Relaxed surfaces of Sr2GaLiMgZnN4 (P21)

Miller indices refer to the conventional cell with roughly a = 6.1 Å, b = 7.1 Å, c = 6.1 Å, beta = 90.1°. A slab's termination, or an adsorbate's site, needn't be the most stable one. Unless it was free, the lattice is the bulk crystal's, which may come from another functional.

A (101) slab (4 Ga, 4 Li, 4 Mg, 16 N, 8 Sr and 4 Zn atoms), relaxed in r2SCAN:
40
Lattice="7.176 0 0 0 8.6868 0 0 0 23.9383" pbc="T T F"
Sr 1.672 7.901 7.702
Li 2.332 4.835 7.786
N 3.53 6.466 8.227
Ga 5.281 5.775 8.255
N 6.927 6.689 8.255
N 5.435 4.166 9.328
N 1.829 3.874 9.453
Mg 0.241 5.191 9.594
Sr 3.683 2.19 9.707
Sr 0.014 2.077 9.771
Zn 3.251 5.211 9.849
Mg 3.771 7.76 10.018
Zn 6.877 7.777 10.009
N 1.805 0.035 10.106
N 5.362 0.308 10.503
N 0.118 6.244 11.532
N 3.45 6.279 11.562
Ga 1.74 7.338 11.698
Sr 5.372 4.529 11.832
Li 1.895 1.109 11.928
Li 5.483 7.507 12.011
Sr 1.784 4.087 12.107
Ga 5.328 1.278 12.24
N 7.038 2.337 12.376
N 3.706 2.372 12.406
N 1.774 8.309 13.435
N 5.393 8.581 13.832
Zn 3.289 0.84 13.929
Mg 0.183 0.856 13.92
Zn 6.839 3.405 14.09
Sr 0.095 6.426 14.231
Sr 3.602 6.539 14.168
Mg 3.829 3.425 14.344
N 5.417 4.742 14.486
N 1.847 4.451 14.61
N 3.339 1.927 15.683
N 7.118 2.15 15.711
Ga 1.693 2.841 15.684
Sr 5.26 0.715 16.236
Li 5.92 3.781 16.152

A (101) slab with H added as an adsorbate (4 Ga, 1 H, 4 Li, 4 Mg, 16 N, 8 Sr and 4 Zn atoms, net moment 0.7 μB), relaxed in r2SCAN with the first 20 atoms held:
41
Lattice="7.176 0 0 0 8.6868 0 0 0 23.9383" pbc="T T F"
Li 2.332 4.835 6.536
Sr 1.672 7.901 6.452
Ga 5.281 5.775 7.005
N 3.53 6.466 6.977
N 6.927 6.689 7.005
N 5.435 4.166 8.078
N 1.829 3.874 8.203
Mg 0.241 5.191 8.344
Sr 0.014 2.077 8.521
Sr 3.683 2.19 8.457
Zn 3.251 5.211 8.599
Mg 3.771 7.76 8.768
Zn 6.877 7.777 8.759
N 1.805 0.035 8.856
N 5.362 0.308 9.253
N 0.118 6.244 10.282
N 3.45 6.279 10.312
Ga 1.74 7.338 10.448
Sr 5.372 4.529 10.582
Li 5.483 7.507 10.761
Li 1.903 1.111 10.676
Sr 1.781 4.111 10.889
Ga 5.324 1.271 10.98
N 7.053 2.327 11.138
N 3.704 2.381 11.189
N 1.787 8.291 12.194
Mg 0.177 0.816 12.645
N 5.401 8.574 12.56
Zn 3.324 0.815 12.665
Zn 6.695 3.302 12.842
Sr 3.674 6.586 12.93
Sr 0.048 6.467 12.998
Mg 3.878 3.395 13.144
N 5.438 4.723 13.216
N 1.968 4.441 13.479
N 3.375 1.869 14.431
N 7.117 2.134 14.442
H 2.013 4.971 14.365
Ga 1.706 2.608 14.47
Li 6.017 3.958 14.982
Sr 5.296 0.655 15.092

A (101) slab with H added as an adsorbate (4 Ga, 1 H, 4 Li, 4 Mg, 16 N, 8 Sr and 4 Zn atoms, net moment 0.7 μB), relaxed in r2SCAN with the first 20 atoms held:
41
Lattice="7.176 0 0 0 8.6868 0 0 0 23.9383" pbc="T T F"
Li 2.332 4.835 6.536
Sr 1.672 7.901 6.452
Ga 5.281 5.775 7.005
N 3.53 6.466 6.977
N 6.927 6.689 7.005
N 5.435 4.166 8.078
N 1.829 3.874 8.203
Mg 0.241 5.191 8.344
Sr 0.014 2.077 8.521
Sr 3.683 2.19 8.457
Zn 3.251 5.211 8.599
Mg 3.771 7.76 8.768
Zn 6.877 7.777 8.759
N 1.805 0.035 8.856
N 5.362 0.308 9.253
N 0.118 6.244 10.282
N 3.45 6.279 10.312
Ga 1.74 7.338 10.448
Sr 5.372 4.529 10.582
Li 5.483 7.507 10.761
Li 1.849 1.119 10.662
Sr 1.781 4.119 10.87
Ga 5.362 1.266 10.971
N 7.074 2.305 11.124
N 3.724 2.36 11.2
N 1.794 8.288 12.203
Zn 3.356 0.78 12.558
N 5.4 8.633 12.592
Mg 0.22 0.826 12.679
Zn 6.651 3.275 12.798
Sr 0.117 6.396 13.05
Sr 3.645 6.525 13.024
Mg 3.823 3.401 13.109
N 5.419 4.688 13.227
N 2.001 4.539 13.373
Ga 1.592 3.041 14.387
N 3.188 1.905 14.457
N 7.118 2.192 14.473
Sr 5.356 0.705 15.041
H 2.777 1.157 15.02
Li 6.033 3.971 14.967
